Relaxed surfaces of Y2Mg2AlLiB12 (Pmc21)

Miller indices refer to the conventional cell with roughly a = 3.5 Å, b = 9.0 Å, c = 11.3 Å. A slab's termination, or an adsorbate's site, needn't be the most stable one. Unless it was free, the lattice is the bulk crystal's, which may come from another functional.

A (131) slab (10 Al, 120 B, 10 Li, 20 Mg and 20 Y atoms), relaxed in r2SCAN with the first 66 atoms held:
180
Lattice="11.8533 0 0 -3.1187 13.4802 0 0 0 25.7692" pbc="T T F"
Y 4.249 3.896 10.946
B 2.078 5.519 10.875
Al -2.191 11.109 10.903
B 8.364 3.095 11
B -1.08 9.057 10.96
B -2.35 13.419 11
B 7.928 7.778 11.068
B 4.132 1.179 11.177
Al 4.255 8.565 11.236
B 7.883 12.601 11.162
B 5.817 1.749 11.323
B 5.136 6.422 11.288
Mg 2.635 12.79 11.266
B 2.641 10.255 11.35
B 4.327 10.891 11.423
B 0.255 3.657 12.114
Mg 1.972 1.832 12.198
B 1.917 4.279 12.191
B -1.228 12.781 12.237
Li 0.315 5.958 12.323
B -0.549 8.084 12.298
B 8.525 1.928 12.382
B 0.442 13.355 12.372
B 6.937 1.131 12.537
B 8.499 6.738 12.5
B 5.662 5.449 12.623
Y 0.316 10.611 12.628
B 8.048 11.414 12.569
Li 6.762 3.417 12.653
B 2.476 8.992 12.689
B 5.218 10.081 12.746
Y 5.723 12.724 12.778
Mg 9.082 9.117 12.865
Y 9.655 4.315 12.994
B 10.184 6.948 13.049
Mg 6.339 7.828 13.033
Al 11.741 0.13 13.135
B 1.039 8.021 13.108
B -0.271 2.44 13.232
B 7.324 5.597 13.232
Y 3.209 6.398 13.178
B -2.119 11.559 13.193
B 6.888 10.28 13.301
B 9.962 1.623 13.394
B 3.092 3.681 13.409
Mg 4.714 1.812 13.498
B 4.096 8.924 13.52
Al 3.216 11.067 13.468
B 4.777 4.25 13.555
B 1.601 12.757 13.582
B 3.288 13.393 13.655
B -0.784 6.158 14.347
Mg 0.932 4.334 14.431
B 0.878 6.78 14.423
B 0.851 1.803 14.47
B -1.588 10.586 14.53
B 2.521 2.376 14.604
B 7.485 4.43 14.614
Li -0.724 8.46 14.556
B 7.46 9.24 14.732
B 10.127 0.436 14.801
B 5.898 3.633 14.769
Li 5.722 5.919 14.885
B 4.623 7.951 14.855
B 1.437 11.493 14.922
Y -0.724 13.113 14.86
Li 2.508 0.811 7.138
Mg 0.926 10.172 7.786
B -0.598 12.011 7.781
B 0.907 7.704 7.944
Li 5.763 11.767 7.877
B 0.851 12.54 7.853
B 2.406 8.087 8.116
B 7.485 10.193 8.104
B 10.682 1.543 8.168
Y 2.398 5.535 8.231
B 6.128 9.482 8.214
B 10.104 6.379 8.328
Y 7.834 7.612 8.314
B 0.37 1.784 8.423
B 4.608 3.945 8.389
Mg -0.759 4.118 8.463
B 7.306 5.069 8.5
Y 8.662 12.653 8.47
B 7.953 0.089 8.612
B 9.495 0.531 8.606
Mg 8.409 2.815 8.632
B 3.34 2.95 8.63
B -0.093 6.47 8.591
Al -1.18 8.519 8.644
Y 5.38 1.316 8.711
B 1.87 2.317 8.658
B -1.32 10.825 8.724
B 8.948 5.264 8.825
Al 5.311 6.013 8.841
B 8.962 10.048 8.912
B 2.097 12.041 8.902
B 6.224 3.866 8.951
B 3.718 7.686 9.049
Mg 3.702 10.151 9.021
B 3.693 12.558 9.014
B 5.345 8.331 9.111
B 1.316 1.109 9.818
B 3.012 1.727 9.89
B 0.488 5.526 10.011
B -0.181 10.258 10.016
Mg -0.08 12.754 10.011
B 1.475 10.799 10.141
B 6.472 12.85 10.1
Li 1.315 3.564 10.243
B 4.894 12.102 10.236
B 9.552 4.173 10.3
B 6.735 2.888 10.357
B 9.091 8.91 10.361
B 3.519 6.474 10.472
B 6.252 7.583 10.523
Y 1.333 8.09 10.474
Li 7.802 0.955 10.561
Y 6.778 10.19 10.59
Mg 10.126 6.614 10.702
Y 10.703 1.802 10.803
B -0.639 4.429 10.823
Mg 7.355 5.333 10.86
Y 7.789 1.759 14.968
Mg 8.04 11.597 15.009
B 4.187 12.581 15.008
Y 8.608 6.817 15.125
Mg 5.308 10.319 15.189
Al 10.678 2.649 15.325
B 9.14 9.473 15.313
B -0.066 0.606 15.439
B 10.519 4.95 15.431
Y 2.179 8.915 15.365
B -0.013 10.558 15.361
B 6.273 8.13 15.483
B 5.827 12.84 15.496
B 8.897 4.179 15.576
Mg 3.663 4.333 15.638
Al 5.287 0.101 15.654
B 2.043 6.208 15.66
B 3.669 1.816 15.783
B 3.711 6.784 15.804
B 3.073 11.465 15.806
B 5.324 2.463 15.869
B -0.229 4.337 16.736
Mg -0.151 6.908 16.675
B -1.808 8.693 16.678
B -0.215 9.333 16.725
B 1.43 4.912 16.83
Li -1.775 10.989 16.83
B 6.432 6.967 16.897
B -2.626 13.14 16.955
B 9.049 3.004 17.115
B 4.904 6.199 17.062
B 6.41 11.863 17.092
B 3.487 0.582 17.246
Y 1.273 2.28 17.168
Y 6.727 4.317 17.232
Li 4.688 8.471 17.18
B 3.639 10.508 17.299
B 7.978 12.155 17.315
B 6.216 1.663 17.366
Y 7.611 9.326 17.429
B -1.063 13.287 17.39
Mg 10.086 0.83 17.459
B 10.725 3.111 17.528
Al 9.638 5.132 17.492
B 5.221 10.853 17.498
B 7.831 1.972 17.563
B 7.942 6.748 17.645
B 9.37 7.408 17.558
Mg 4.145 12.971 17.644
B 1.086 8.952 17.714
Y 1.13 11.515 17.668
Al 4.237 2.628 17.846
B 2.726 4.335 17.818
B 5.099 0.463 17.885
B 4.182 4.95 17.868
B 2.55 9.397 17.884
Mg 2.613 6.795 17.962

A (102) slab (8 Al, 96 B, 8 Li, 16 Mg and 16 Y atoms), relaxed in r2SCAN with the first 52 atoms held:
144
Lattice="8.9744 0 0 0 13.3218 0 0 0 27.1235" pbc="T T F"
Y 3.863 1.93 11.546
B 1.088 5.105 11.45
Y 5.112 8.591 11.546
B 7.886 11.766 11.45
Mg 7.155 2.345 11.803
Mg 1.819 9.006 11.803
B 4.437 6.054 12.039
B 4.538 12.715 12.039
Al 0.971 2.861 12.124
B 6.245 6.198 12.127
Al 8.004 9.522 12.124
B 2.73 12.859 12.127
B 1.37 6.592 12.372
B 7.604 13.252 12.372
B 5.844 0.439 12.687
B 3.13 7.1 12.687
B 1.772 0.816 12.92
Li 5.456 4.167 12.933
B 7.203 7.477 12.92
Li 3.518 10.827 12.933
B 8.906 0.962 13.011
B 0.069 7.623 13.011
Mg 2.803 4.715 13.273
Mg 6.172 11.376 13.273
Y 8.327 5.092 13.507
Y 0.647 11.753 13.507
B 5.574 1.938 13.617
B 3.401 8.599 13.617
B 2.436 2.257 13.814
B 6.538 8.918 13.814
B 8.536 2.463 13.942
B 0.438 9.124 13.942
B 4.08 2.726 14.105
B 4.894 9.386 14.105
B 6.891 2.935 14.235
B 2.083 9.596 14.235
B 1.088 3.255 14.433
B 7.886 9.916 14.433
Y 3.863 0.08 14.53
Y 5.112 6.741 14.53
Mg 7.155 0.495 14.787
Mg 1.819 7.156 14.787
B 4.437 4.204 15.022
B 4.538 10.865 15.022
Al 0.971 1.011 15.107
B 6.245 4.348 15.111
Al 8.004 7.672 15.107
B 2.73 11.009 15.111
B 1.37 4.742 15.355
B 7.604 11.402 15.355
B 3.13 5.25 15.67
B 5.844 11.911 15.67
B 3.528 0.322 8.037
B 5.446 6.983 8.037
B 2.406 5.958 8.092
B 8.534 6.227 8.149
B 3.895 6.544 8.114
B 6.568 12.619 8.092
B 0.44 12.888 8.149
B 5.079 13.205 8.114
B 1.922 0.099 8.172
B 7.052 6.76 8.172
B 7.883 0.26 8.497
B 1.091 6.921 8.497
Y 3.83 3.838 8.571
Y 5.145 10.499 8.571
Mg 7.278 4.18 8.862
Mg 1.697 10.841 8.862
B 4.558 1.322 8.968
B 4.416 7.983 8.968
B 2.765 1.434 9.123
Al 0.985 4.691 9.091
B 6.209 8.095 9.123
Al 7.989 11.351 9.091
B 7.615 1.807 9.357
B 1.36 8.468 9.357
B 5.894 2.331 9.57
B 3.081 8.992 9.57
B 1.78 2.663 9.884
B 7.195 9.324 9.884
B 8.914 2.813 9.981
B 0.06 9.474 9.981
Li 5.452 5.996 10.052
Li 3.522 12.657 10.052
Mg 2.758 6.586 10.337
Mg 6.217 13.247 10.337
Y 0.64 0.317 10.548
B 5.573 3.828 10.546
Y 8.335 6.978 10.548
B 3.401 10.489 10.546
B 2.446 4.085 10.834
B 6.529 10.746 10.834
B 8.55 4.291 10.982
B 0.424 10.952 10.982
B 4.072 4.592 11.076
B 4.902 11.252 11.076
B 6.905 4.778 11.243
B 2.07 11.439 11.243
B 7.197 5.635 15.895
B 1.777 12.296 15.895
Li 5.464 2.297 15.958
B 0.075 5.781 15.981
Li 3.51 8.958 15.958
B 8.899 12.442 15.981
Mg 2.814 2.837 16.184
Mg 6.161 9.498 16.184
Y 8.331 3.236 16.397
Y 0.643 9.897 16.397
B 5.572 0.064 16.677
B 3.402 6.725 16.677
B 2.438 0.391 16.802
B 6.537 7.052 16.802
B 8.536 0.587 16.979
B 0.438 7.248 16.979
B 4.075 0.807 17.155
B 4.899 7.467 17.155
B 6.905 1.014 17.35
B 1.092 1.357 17.45
B 2.069 7.675 17.35
B 7.882 8.018 17.45
Y 5.135 4.819 17.555
Y 3.84 11.48 17.555
Mg 1.806 5.219 17.784
Mg 7.168 11.88 17.784
B 4.447 2.346 18.138
Al 8.009 5.738 18.085
B 4.528 9.006 18.138
Al 0.966 12.399 18.085
B 6.237 2.473 18.245
B 2.738 9.133 18.245
B 1.396 2.9 18.431
B 7.578 9.561 18.431
B 3.093 3.243 18.496
B 5.881 9.904 18.496
B 7.357 3.661 18.747
B 1.617 10.322 18.747
B 0.017 3.869 18.833
B 8.957 10.53 18.833
Li 5.435 0.501 18.914
Li 3.539 7.162 18.914
Mg 2.75 1.027 19.186
Mg 6.224 7.688 19.186
Y 8.39 1.512 19.411
Y 0.584 8.173 19.411

A (123) slab (10 Al, 120 B, 10 Li, 20 Mg and 20 Y atoms), relaxed in r2SCAN with the first 58 atoms held:
180
Lattice="11.3943 0 0 -4.9056 14.0349 0 0 0 25.6326" pbc="T T F"
B -0.031 3.04 11.023
Li 2.134 3.846 10.951
B 3.837 5.426 10.997
B 9.229 5.941 11.078
B 8.204 7.394 11.149
Li 2.771 10.752 11.103
B 1.146 1.749 11.218
Mg -0.73 8.008 11.222
B 4.655 12.112 11.164
B 1.597 8.741 11.253
B 0.559 10.167 11.292
B 7.906 1.56 12.111
B 6.844 2.999 12.135
Mg 9.276 3.699 12.244
B 0.25 4.314 12.229
B 7.293 9.992 12.168
B -1.136 13.644 12.195
Al 5.67 0.972 12.274
B -0.779 5.782 12.306
B 4.592 6.291 12.362
Al 6.304 7.88 12.424
B -2.899 8.683 12.376
B 2.773 8.944 12.543
Y -1.653 11.042 12.55
B 5.685 12.628 12.54
B 2.183 2.216 12.566
Y 1.863 6.415 12.57
B 1.068 11.272 12.595
Mg 4.861 10.307 12.803
Mg -3.596 13.899 12.759
Y 4.396 3.679 13.021
B 4.068 7.901 13.034
B 0.314 12.835 13.008
B 3.479 1.168 13.055
B 7.071 11.505 13.062
Y 3.042 13.07 13.064
Li -0.028 2.212 13.181
B 1.674 3.792 13.227
B 9.201 1.406 13.253
B 7.066 4.307 13.308
Li 0.608 9.118 13.333
B 10.377 0.115 13.448
B 6.041 5.76 13.379
B 2.492 10.478 13.394
Mg 8.501 6.374 13.452
B -0.566 7.107 13.483
B -1.603 8.533 13.522
B 0.837 13.961 14.341
B 4.681 1.365 14.365
B 5.13 8.358 14.398
B -3.299 12.01 14.426
Mg 7.113 2.065 14.474
B 9.482 2.68 14.459
B 8.452 4.148 14.537
Al -1.398 13.373 14.505
B 2.429 4.657 14.593
B 6.332 7.049 14.606
Al 4.141 6.246 14.655
B 8.146 2.834 7.844
Mg 2.192 6.947 7.78
Al -1.371 4.259 7.89
B 0.769 4.922 7.868
B -0.13 6.228 7.917
B 4.687 7.727 7.918
B 0.278 13.24 7.868
Y 7.559 0.306 8.046
B 3.849 9.016 7.988
B -2.417 9.619 8.027
B 1.357 12.101 8.03
Y 6.324 9.669 8.072
Al -0.746 11.173 8.076
Mg 5.767 3.085 8.195
B 10.428 0.678 8.316
B 3.697 1.921 8.308
B 6.721 5.581 8.269
B -4.09 12.312 8.3
B 9.591 2.08 8.438
B 7.841 4.427 8.432
Mg -2.121 13.671 8.364
B 4.921 0.779 8.484
Y 8.83 7.055 8.483
B -2.938 11.199 8.461
Y 0.976 2.382 8.562
B 6.073 7.023 8.639
Li 4.351 5.488 8.71
B 2.207 4.676 8.752
B 0.019 7.656 8.828
Li 4.942 12.407 8.811
B -4.597 13.781 8.754
B 3.379 3.414 8.892
B -0.983 9.091 8.884
B 3.795 10.431 8.917
B 2.748 11.789 8.933
Mg 1.496 9.693 8.983
B 5.969 1.26 9.948
B 10.101 3.213 9.89
B 9.036 4.654 9.92
B 2.438 5.969 9.979
B -1.938 11.675 9.968
Al 7.846 2.597 10.081
Mg 0.057 5.34 10.102
B 1.408 7.419 10.064
B 6.803 7.917 10.092
Al -2.916 9.52 10.241
B -0.74 10.345 10.173
B 1.416 0.266 10.345
B 4.396 3.878 10.326
B 4.968 10.605 10.25
B 3.243 12.918 10.331
Y 4.05 8.048 10.387
Y 0.507 12.68 10.402
Mg 3.496 1.526 10.612
B 7.392 0.424 10.746
Mg 7.01 11.94 10.653
B 5.654 2.805 10.811
Y 6.574 5.312 10.837
B 6.249 9.54 10.752
B -2.169 13.16 10.825
Y 10.109 0.664 10.873
Y -0.306 4.761 14.75
Y 7.557 9.418 14.74
B 0.023 0.566 14.816
B 0.612 7.289 14.763
B -1.124 9.645 14.84
B 3.513 10.973 14.793
Mg 2.674 8.661 14.949
Mg 5.643 12.244 14.951
Y 2.206 2.055 15.174
B 1.904 6.266 15.229
B -1.87 11.195 15.235
Li 9.255 0.582 15.286
B 4.858 9.837 15.303
Y 0.867 11.41 15.269
B -3.585 13.566 15.272
Li -1.469 7.54 15.388
B -0.538 2.135 15.507
B 4.852 2.666 15.533
B 3.859 4.117 15.584
Mg 6.293 4.704 15.633
B 2.108 13.752 15.553
B 0.265 8.779 15.652
B 3.255 12.46 15.743
B 8.616 5.433 15.812
B 7.539 6.859 15.831
Mg 4.854 0.335 16.729
B 2.93 6.688 16.653
B 5.887 10.357 16.7
B -1.394 12.293 16.668
B -2.412 13.715 16.668
B 7.156 1.017 16.764
B 6.217 2.427 16.819
B 0.22 3.034 16.933
Al 1.922 4.591 16.886
B 4.084 5.41 16.875
Al -3.588 11.721 16.868
Y 8.892 3.065 17.045
B 8.886 6.825 17.019
B -1.586 5.505 17.109
Y 5.296 7.779 17.062
B 7.894 8.072 17.084
B 4.355 12.86 17.141
B 8.478 0.231 17.238
Mg 0.508 6.926 17.192
B 1.326 9.233 17.189
Mg 3.488 10.522 17.22
B 2.584 8.166 17.298
B 7.29 9.57 17.267
B 5.668 11.916 17.32
Y 0.016 0.389 17.447
B -0.259 4.615 17.367
Y -1.429 9.725 17.463
B 2.468 1.079 17.554
B 1.697 2.428 17.644
B -0.101 11.869 17.607
Mg 4.067 3.089 17.85
B 6.299 3.808 17.808
B 5.416 5.074 17.846
B 0.904 10.725 17.779
Li 2.034 12.857 17.882
Li 7.572 5.728 18.419

A (104) slab (10 Al, 120 B, 10 Li, 20 Mg and 20 Y atoms), relaxed in r2SCAN with the first 60 atoms held:
180
Lattice="8.9744 0 0 0 18.0371 0 0 0 25.5504" pbc="T T F"
Y 8.327 1.028 10.921
B 2.083 7.771 10.894
Y 0.647 10.047 10.921
B 6.891 16.789 10.894
Al 8.004 5.666 11.081
Al 0.971 14.685 11.081
B 7.203 3.472 11.156
B 7.886 8.007 11.187
B 1.772 12.491 11.156
B 1.088 17.026 11.187
B 0.069 3.581 11.29
B 8.906 12.599 11.29
B 4.538 8.708 12.057
B 4.437 17.727 12.057
B 3.401 4.302 12.184
B 2.73 8.814 12.188
B 5.574 13.32 12.184
B 6.245 17.832 12.188
Li 3.518 6.631 12.276
Li 5.456 15.649 12.276
Y 5.112 2.246 12.431
Y 3.863 11.265 12.431
B 1.37 0.086 12.549
B 6.538 4.537 12.476
B 7.604 9.105 12.549
B 2.436 13.556 12.476
B 0.438 4.689 12.665
B 8.536 13.708 12.665
Mg 1.819 2.552 12.811
Mg 6.172 7.036 12.779
Mg 7.155 11.571 12.811
Mg 2.803 16.054 12.779
B 4.894 4.883 12.905
B 4.08 13.902 12.905
B 3.13 0.462 13.014
B 5.844 9.48 13.014
B 2.083 5.038 13.098
Y 0.647 7.314 13.124
B 6.891 14.057 13.098
Y 8.327 16.333 13.124
Al 8.004 2.934 13.284
Al 0.971 11.952 13.284
B 7.203 0.74 13.359
B 7.886 5.274 13.391
B 1.772 9.758 13.359
B 1.088 14.293 13.391
B 0.069 0.848 13.494
B 8.906 9.867 13.494
B 4.538 5.975 14.26
B 4.437 14.994 14.26
B 3.401 1.569 14.388
B 2.73 6.081 14.391
B 5.574 10.587 14.388
B 6.245 15.1 14.391
Li 3.518 3.898 14.48
Li 5.456 12.916 14.48
Y 3.863 8.532 14.635
Y 5.112 17.551 14.635
B 6.538 1.804 14.68
B 2.436 10.823 14.68
Li 5.462 3.237 7.645
Li 3.512 12.256 7.645
B 4.538 5.423 7.793
B 4.437 14.441 7.793
B 6.083 5.487 7.932
B 2.891 14.505 7.932
Y 5.164 7.849 8.053
Y 3.81 16.868 8.053
B 5.482 1.136 8.212
B 3.492 10.155 8.212
B 2.384 1.021 8.256
B 6.59 10.039 8.256
B 8.565 1.151 8.403
B 3.943 1.465 8.352
Mg 2.722 3.548 8.395
B 1.444 5.794 8.361
B 3.083 6.002 8.401
Mg 1.793 8.17 8.447
B 0.409 10.169 8.403
B 5.031 10.483 8.352
Mg 6.253 12.567 8.395
B 7.531 14.812 8.361
B 5.892 15.021 8.401
Mg 7.182 17.189 8.447
B 6.981 1.597 8.556
B 1.994 10.616 8.556
Y 8.351 3.798 8.703
Y 0.623 12.817 8.703
Al 8.013 8.45 8.75
Al 0.962 17.469 8.75
B 7.247 6.273 8.874
B 1.728 15.292 8.874
B 1.068 1.783 8.955
B 0.062 6.365 9.026
B 7.907 10.801 8.955
B 8.912 15.383 9.026
B 4.463 2.488 9.773
B 4.512 11.507 9.773
B 6.24 2.614 9.909
B 2.734 11.632 9.909
B 3.399 7.12 9.963
B 5.576 16.139 9.963
Li 5.439 0.318 10.196
Li 3.536 9.336 10.196
B 1.366 2.879 10.337
Y 5.11 5.013 10.262
B 6.558 7.295 10.269
B 7.608 11.898 10.337
Y 3.865 14.032 10.262
B 2.416 16.314 10.269
B 0.447 7.413 10.486
B 8.528 16.432 10.486
Mg 2.771 0.766 10.619
Mg 6.203 9.785 10.619
Mg 1.822 5.306 10.693
B 4.922 7.636 10.676
Mg 7.153 14.325 10.693
B 4.052 16.654 10.676
B 3.128 3.206 10.788
B 5.846 12.225 10.788
B 7.6 6.359 14.761
B 1.375 15.378 14.761
B 0.437 1.936 14.913
Mg 6.161 4.276 14.907
Mg 7.158 8.845 14.931
B 8.537 10.955 14.913
Mg 2.813 13.294 14.907
Mg 1.816 17.863 14.931
B 4.9 2.102 15.118
B 4.074 11.12 15.118
Y 0.654 4.565 15.238
B 5.848 6.687 15.189
Y 8.321 13.584 15.238
B 3.126 15.705 15.189
Al 8 0.188 15.45
B 2.079 2.247 15.366
Al 0.974 9.207 15.45
B 6.895 11.266 15.366
B 1.77 6.992 15.532
B 7.204 16.01 15.532
B 7.881 2.496 15.623
B 1.094 11.515 15.623
B 8.897 7.101 15.679
B 0.077 16.12 15.679
B 4.529 3.161 16.6
B 4.445 12.179 16.6
Li 3.519 1.109 16.728
B 2.766 3.278 16.709
Li 5.456 10.128 16.728
B 6.208 12.297 16.709
B 5.568 7.821 16.757
B 3.407 16.84 16.757
Y 3.852 5.671 16.873
Y 5.123 14.69 16.873
B 2.451 8.029 17.005
B 6.523 17.047 17.005
B 7.585 3.587 17.072
B 1.389 12.606 17.072
B 5.907 3.827 17.202
Mg 7.17 5.97 17.205
B 4.053 8.216 17.155
B 8.578 8.181 17.177
B 3.068 12.845 17.202
Mg 1.804 14.989 17.205
B 0.397 17.199 17.177
B 4.921 17.235 17.155
Mg 6.252 1.485 17.317
B 6.99 8.383 17.277
Mg 2.722 10.504 17.317
B 1.984 17.402 17.277
Y 0.572 1.828 17.591
B 1.623 4.213 17.602
Al 0.979 6.436 17.602
Y 8.402 10.846 17.591
B 7.351 13.232 17.602
Al 7.995 15.455 17.602
B 0.024 4.381 17.735
B 1.082 8.805 17.703
B 8.95 13.399 17.735
B 7.893 17.824 17.703

A (101) slab (8 Al, 96 B, 8 Li, 16 Mg and 16 Y atoms), relaxed in r2SCAN with the first 53 atoms held:
144
Lattice="8.9744 0 0 0 11.8533 0 0 0 28.7108" pbc="T T F"
B 7.604 3.561 11.98
B 5.844 4.132 12.157
B 1.772 4.555 12.288
B 8.906 4.72 12.339
Y 5.112 10.695 12.354
Mg 1.819 11.161 12.499
B 5.574 5.817 12.679
Al 8.004 11.741 12.679
B 2.436 6.175 12.79
B 8.536 6.406 12.862
B 4.08 6.702 12.954
B 6.891 6.937 13.027
Li 3.518 1.355 13.133
B 1.088 7.297 13.138
Mg 6.172 1.972 13.325
Y 0.647 2.395 13.456
B 4.437 8.364 13.469
B 6.245 8.525 13.519
B 1.37 8.968 13.656
B 3.13 9.539 13.833
Y 3.863 4.249 14.031
B 7.203 9.962 13.965
B 0.069 10.127 14.016
Mg 7.155 4.714 14.175
Al 0.971 5.295 14.355
B 3.401 11.224 14.356
B 6.538 11.582 14.467
B 0.438 11.813 14.538
B 4.894 0.255 14.63
B 2.083 0.491 14.703
B 7.886 0.851 14.815
Li 5.456 6.762 14.81
Mg 2.803 7.379 15.001
B 4.538 1.917 15.145
Y 8.327 7.802 15.132
B 2.73 2.078 15.195
B 7.604 2.521 15.333
B 5.844 3.092 15.51
B 1.772 3.516 15.641
B 8.906 3.68 15.692
Y 5.112 9.655 15.707
Mg 1.819 10.121 15.852
B 5.574 4.777 16.032
Al 8.004 10.702 16.031
B 2.436 5.136 16.143
B 8.536 5.367 16.215
B 4.08 5.662 16.307
B 6.891 5.898 16.38
Li 3.518 0.315 16.486
B 1.088 6.258 16.491
Mg 6.172 0.932 16.678
Y 0.647 1.355 16.809
B 4.437 7.324 16.822
B 3.542 2.969 7.683
B 5.101 2.547 7.801
B 6.566 1.944 7.94
B 1.949 2.743 7.894
B 0.457 2.204 7.95
Li 5.428 8.564 8.03
B 7.915 2.915 8.118
B 4.564 4.098 8.411
Mg 2.725 9.297 8.372
B 2.75 4.221 8.517
Y 8.396 9.76 8.498
B 7.608 4.644 8.708
B 5.934 5.156 8.816
B 1.754 5.579 9.041
Y 5.123 11.816 8.989
Mg 1.731 0.374 9.143
B 8.934 5.737 9.053
Al 8 0.947 9.271
B 5.595 6.835 9.312
B 2.444 7.178 9.467
B 8.571 7.42 9.475
B 6.926 7.954 9.547
B 4.082 7.713 9.562
B 1.1 8.312 9.777
Li 3.519 2.409 9.894
Mg 6.222 3.05 10.019
B 4.456 9.436 9.977
B 6.254 9.606 9.976
Y 0.634 3.477 10.127
B 1.377 10.007 10.269
B 3.143 10.607 10.394
B 7.199 11.014 10.516
Y 3.88 5.345 10.644
B 0.069 11.182 10.605
Mg 7.177 5.793 10.811
B 3.398 0.435 10.907
Al 0.976 6.338 11.012
B 6.54 0.754 11.103
B 0.437 0.989 11.219
B 4.907 1.307 11.228
B 2.075 1.535 11.344
Li 5.462 7.834 11.421
B 7.886 1.876 11.476
Mg 2.807 8.431 11.622
B 4.541 2.969 11.781
B 2.735 3.123 11.84
Y 8.321 8.845 11.776
B 6.24 7.48 16.901
B 1.365 7.929 16.991
B 3.144 8.491 17.209
B 7.195 8.924 17.319
B 0.068 9.092 17.348
Y 3.862 3.208 17.376
Mg 7.149 3.671 17.533
Al 0.968 4.248 17.687
B 3.399 10.155 17.834
B 6.531 10.529 17.875
B 0.429 10.778 17.936
B 4.894 11.051 18.085
Li 5.452 5.711 18.174
Mg 2.799 6.29 18.246
B 2.063 11.284 18.195
B 7.888 11.667 18.208
Y 8.331 6.715 18.39
B 4.531 0.884 18.612
B 2.707 1.024 18.698
B 7.61 1.487 18.717
B 5.821 2.081 18.918
B 1.753 2.483 19.029
B 8.914 2.669 19.038
Y 5.121 8.543 19.069
Mg 1.754 8.981 19.162
Al 8.029 9.6 19.336
B 5.56 3.78 19.486
B 2.427 4.129 19.497
B 8.531 4.389 19.57
B 4.045 4.644 19.72
B 6.905 4.899 19.799
B 1.087 5.24 19.803
Li 3.533 11.175 19.825
Mg 6.223 11.793 20.028
Y 0.575 0.403 20.16
B 4.457 6.278 20.27
B 6.182 6.456 20.291
B 1.369 6.92 20.385
B 2.992 6.932 20.499
B 7.399 7.507 20.649
B 8.95 7.914 20.597
Y 3.832 2.316 20.705
Mg 7.217 2.747 20.796
Al 0.976 3.383 20.969

A (110) slab (8 Al, 96 B, 8 Li, 16 Mg and 16 Y atoms), relaxed in r2SCAN with the first 61 atoms held:
144
Lattice="9.6365 0 0 0 11.3216 0 0 0 29.3233" pbc="T T F"
B 7.783 0.913 11.916
Y 3.482 0.964 12.118
B 8.126 2.679 12.051
Li 3.803 9.256 12.244
B 8.732 9.272 12.287
B 8.994 11.021 12.39
Mg 4.469 4.241 12.505
B 9.368 6.402 12.536
B 0.022 3.235 12.65
B 0.351 8.098 12.778
B 0.624 4.897 12.885
Mg 5.385 7.113 12.863
B 0.997 0.298 13.031
B 1.249 2.062 13.13
Al 6.175 2.059 13.172
Y 6.476 10.345 13.29
B 1.882 8.649 13.377
B 2.308 4.728 13.544
B 2.214 10.389 13.507
B 2.64 2.988 13.674
Y 7.682 4.684 13.761
B 3.273 7.723 13.921
Al 7.983 7.72 13.879
B 3.525 5.959 14.02
Mg 8.773 1.452 14.188
B 3.898 10.558 14.166
B 4.171 2.437 14.273
B 4.5 8.896 14.401
B 4.79 0.741 14.515
Mg 0.053 9.902 14.547
B 5.164 5.36 14.661
Li 0.719 3.595 14.807
B 5.426 3.612 14.764
Y 1.04 6.625 14.933
B 6.032 8.34 15.001
B 6.376 6.574 15.135
B 6.504 0.913 15.185
B 6.848 2.679 15.32
Y 2.203 0.964 15.388
Li 2.524 9.256 15.513
B 7.453 9.272 15.557
B 7.716 11.021 15.659
Mg 3.19 4.241 15.774
B 8.09 6.402 15.805
B 8.38 3.235 15.919
B 8.709 8.098 16.048
Mg 4.106 7.113 16.132
B 8.982 4.897 16.154
B 9.355 0.298 16.3
Al 4.896 2.059 16.441
B 9.607 2.062 16.399
B 0.603 8.649 16.646
Y 5.198 10.345 16.559
B 1.029 4.728 16.813
B 0.935 10.389 16.776
B 1.361 2.988 16.943
Y 6.403 4.684 17.031
Al 6.704 7.72 17.148
B 1.994 7.723 17.19
B 2.246 5.959 17.289
B 2.619 10.558 17.435
Mg 1.469 1.395 7.707
Mg 2.445 9.872 8.014
Li 3.203 3.604 8.247
Y 3.495 6.649 8.453
Y 4.757 0.957 8.847
B 9.129 0.935 8.9
B 9.474 2.517 8.989
Li 5.043 9.25 8.982
B 0.442 9.3 9.25
B 0.6 10.965 9.151
B 1.289 3.297 9.292
Mg 5.789 4.221 9.255
B 1.154 6.432 9.434
B 1.597 8.078 9.429
B 1.9 4.924 9.515
B 2.322 0.303 9.728
B 2.561 2.052 9.732
Mg 6.706 7.103 9.661
Al 7.53 2.039 9.961
B 3.194 8.669 9.995
Y 7.841 10.332 10.052
B 3.635 4.735 10.152
B 3.515 10.405 10.153
B 3.936 2.983 10.286
Y 9.026 4.692 10.452
B 4.572 7.717 10.543
Al 9.294 7.704 10.565
B 4.797 5.958 10.67
B 5.221 10.565 10.777
B 5.465 2.424 10.927
Mg 0.46 1.435 11.016
B 5.799 8.897 11.065
B 6.076 0.734 11.188
Mg 1.369 9.909 11.34
B 6.466 5.351 11.354
Li 2.011 3.601 11.514
B 6.705 3.614 11.483
Y 2.332 6.622 11.736
B 7.308 8.346 11.737
B 7.668 6.573 11.852
Mg 7.466 1.404 17.438
B 2.911 2.431 17.539
B 3.234 8.909 17.703
B 3.514 0.731 17.785
Mg 8.371 9.9 17.806
B 3.925 5.332 17.911
B 4.193 3.615 17.998
Li 9.083 3.603 17.962
Y 9.396 6.608 18.228
B 4.786 8.335 18.273
B 5.151 6.546 18.359
B 5.23 0.888 18.534
B 5.593 2.645 18.623
Y 0.887 1.022 18.697
Li 1.262 9.28 18.668
B 6.195 9.251 18.93
Mg 1.928 4.234 18.982
B 6.417 10.997 19.019
B 6.842 6.375 19.125
Mg 2.943 7.111 19.142
B 7.091 3.212 19.219
B 7.456 8.057 19.393
B 7.717 4.86 19.454
B 8.003 0.238 19.632
Al 3.715 2.078 19.625
B 8.112 1.897 19.737
Y 3.885 10.342 19.797
B 8.942 8.562 20.062
B 9.231 10.404 20.136
B 8.484 3.44 20.161
B 9.297 4.862 20.234
Y 5.107 4.702 20.313
Al 5.484 7.646 20.303
B 0.653 7.592 20.634
B 0.849 5.865 20.7
B 0.605 9.249 20.806
B 1.219 10.733 20.777
B 2.073 0.701 21.034
B 2.85 3.671 21.132
B 2.745 5.339 21.209
B 2.06 6.896 21.248
B 2.301 2.23 21.277
B 3.696 6.712 21.263
